Relaxed structures: Fm-3m BaSe(100) on Fm-3m PbS(100)

4 cells of BaSe(100) on 5 of PbS(100), with [01-1] along [01-3]; the film is strained by +0.6% and +0.6% in the plane and +0.1% along its normal. The learned potential PET-MAD placed the film on the substrate, for up to three pairs of terminations. DFT then relaxed up to 6 Å on each side of the interface, with the rest of the substrate held and the rest of the film rigid, and the same atoms of each slab alone.

The interface (24 Ba, 40 Pb, 40 S and 24 Se atoms), relaxed in r2SCAN+rVV10:
128
Lattice="4.2033 8.4066 0 -8.4066 4.2033 0 0 0 53.76" pbc="T T F"
Pb -2.097 2.104 6.676
S -8.4 4.211 6.722
S -4.197 4.211 6.722
S 0.006 4.211 6.722
Pb -6.3 6.307 6.676
Pb -2.097 6.307 6.676
Pb 2.106 6.307 6.676
S -4.197 8.414 6.722
S 0.006 8.414 6.722
Pb -2.097 10.511 6.676
S -2.096 2.099 9.453
Pb -4.201 4.201 9.497
Pb 0.003 4.201 9.497
S -6.3 6.302 9.453
S -2.096 6.302 9.453
S 2.107 6.302 9.453
Pb -4.201 8.404 9.497
Pb 0.003 8.404 9.497
S -2.096 10.505 9.453
Pb -4.201 12.607 9.497
S 0 0 12.606
Pb -2.102 2.102 12.606
S -4.203 4.203 12.606
S 0 4.203 12.606
Pb -6.305 6.305 12.606
Pb -2.102 6.305 12.606
Pb 2.102 6.305 12.606
S -4.203 8.407 12.606
S 0 8.407 12.606
Pb -2.102 10.508 12.606
Pb 0 0 15.578
S -2.102 2.102 15.578
Pb -4.203 4.203 15.578
Pb 0 4.203 15.578
S -6.305 6.305 15.578
S -2.102 6.305 15.578
S 2.102 6.305 15.578
Pb -4.203 8.407 15.578
Pb 0 8.407 15.578
S -2.102 10.508 15.578
S 0 0 18.55
Pb -2.102 2.102 18.55
S -4.203 4.203 18.55
S 0 4.203 18.55
Pb -6.305 6.305 18.55
Pb -2.102 6.305 18.55
Pb 2.102 6.305 18.55
S -4.203 8.407 18.55
S 0 8.407 18.55
Pb -2.102 10.508 18.55
Pb 0 0 21.522
S -2.102 2.102 21.522
Pb -4.203 4.203 21.522
Pb 0 4.203 21.522
S -6.305 6.305 21.522
S -2.102 6.305 21.522
S 2.102 6.305 21.522
Pb -4.203 8.407 21.522
Pb 0 8.407 21.522
S -2.102 10.508 21.522
S -0.002 4.199 24.529
Pb -2.094 10.505 24.53
Pb -2.129 1.996 24.557
S -4.178 4.143 24.608
S -8.344 4.221 24.623
Pb -6.199 6.286 24.555
Pb -2.2 6.324 24.566
Pb 2.113 6.402 24.564
S -0.058 8.383 24.591
S -4.22 8.467 24.608
Pb 0 4.178 27.169
S -2.018 1.981 27.4
S -2.207 6.209 27.418
S -6.203 6.407 27.384
S 1.987 6.389 27.405
Pb -8.091 4.423 27.531
Pb -4.412 8.724 27.544
S -2.099 10.513 27.513
Pb -3.965 3.91 27.56
Pb -0.295 8.182 27.57
Ba -4.135 6.373 30.513
Ba 2.17 8.496 30.511
Se -3.138 3.296 30.673
Ba 0.082 4.292 30.7
Se -7.359 5.28 30.681
Se -0.916 7.492 30.668
Se -5.129 9.463 30.675
Ba -2.045 10.59 30.71
Ba -3.093 3.235 33.918
Se 0.069 4.287 33.908
Ba -7.289 5.324 33.918
Se -4.131 6.385 33.871
Ba -0.979 7.448 33.919
Se 2.17 8.487 33.87
Ba -5.173 9.535 33.919
Se -2.032 10.588 33.968
Se -3.082 3.233 37.215
Ba 0.07 4.284 37.215
Se -7.286 5.334 37.215
Ba -4.133 6.385 37.215
Se -0.981 7.436 37.215
Ba 2.172 8.487 37.215
Se -5.184 9.538 37.215
Ba -2.031 10.588 37.215
Ba -3.082 3.233 40.522
Se 0.07 4.284 40.522
Ba -7.286 5.334 40.522
Se -4.133 6.385 40.522
Ba -0.981 7.436 40.522
Se 2.172 8.487 40.522
Ba -5.184 9.538 40.522
Se -2.031 10.588 40.522
Se -3.082 3.235 43.83
Ba 0.073 4.286 43.836
Se -7.285 5.337 43.83
Ba -4.13 6.388 43.836
Se -0.98 7.438 43.83
Ba 2.175 8.489 43.836
Se -5.183 9.54 43.83
Ba -2.028 10.591 43.836
Ba -3.081 3.232 47.057
Se 0.071 4.283 47.081
Ba -7.284 5.333 47.057
Se -4.132 6.385 47.081
Ba -0.979 7.435 47.057
Se 2.173 8.486 47.081
Ba -5.183 9.537 47.057
Se -2.03 10.588 47.081

The strained slab of Fm-3m BaSe(100) alone (24 Ba and 24 Se atoms), relaxed in r2SCAN+rVV10:
48
Lattice="4.2033 8.4066 0 -8.4066 4.2033 0 0 0 30.24" pbc="T T F"
Se -3.079 3.232 6.904
Ba 0.074 4.284 6.932
Se -7.281 5.334 6.905
Ba -4.129 6.385 6.928
Se -0.979 7.434 6.904
Ba 2.175 8.488 6.929
Se -5.181 9.539 6.904
Ba -2.03 10.589 6.93
Ba -3.08 3.235 10.153
Se 0.072 4.285 10.16
Ba -7.284 5.335 10.153
Se -4.131 6.388 10.159
Ba -0.978 7.437 10.153
Se 2.174 8.489 10.159
Ba -5.182 9.539 10.153
Se -2.029 10.591 10.158
Se -3.08 3.233 13.469
Ba 0.072 4.284 13.469
Se -7.284 5.335 13.469
Ba -4.131 6.385 13.469
Se -0.979 7.436 13.469
Ba 2.174 8.487 13.469
Se -5.182 9.538 13.469
Ba -2.03 10.589 13.469
Ba -3.08 3.233 16.776
Se 0.072 4.284 16.776
Ba -7.284 5.335 16.776
Se -4.131 6.385 16.776
Ba -0.979 7.436 16.776
Se 2.174 8.487 16.776
Ba -5.182 9.538 16.776
Se -2.03 10.589 16.776
Se -3.08 3.235 20.085
Ba 0.075 4.286 20.09
Se -7.283 5.337 20.085
Ba -4.128 6.388 20.09
Se -0.978 7.438 20.085
Ba 2.177 8.489 20.09
Se -5.181 9.54 20.085
Ba -2.026 10.591 20.09
Ba -3.079 3.232 23.311
Se 0.073 4.283 23.336
Ba -7.282 5.333 23.311
Se -4.13 6.385 23.336
Ba -0.977 7.435 23.311
Se 2.175 8.486 23.336
Ba -5.181 9.537 23.311
Se -2.028 10.588 23.336
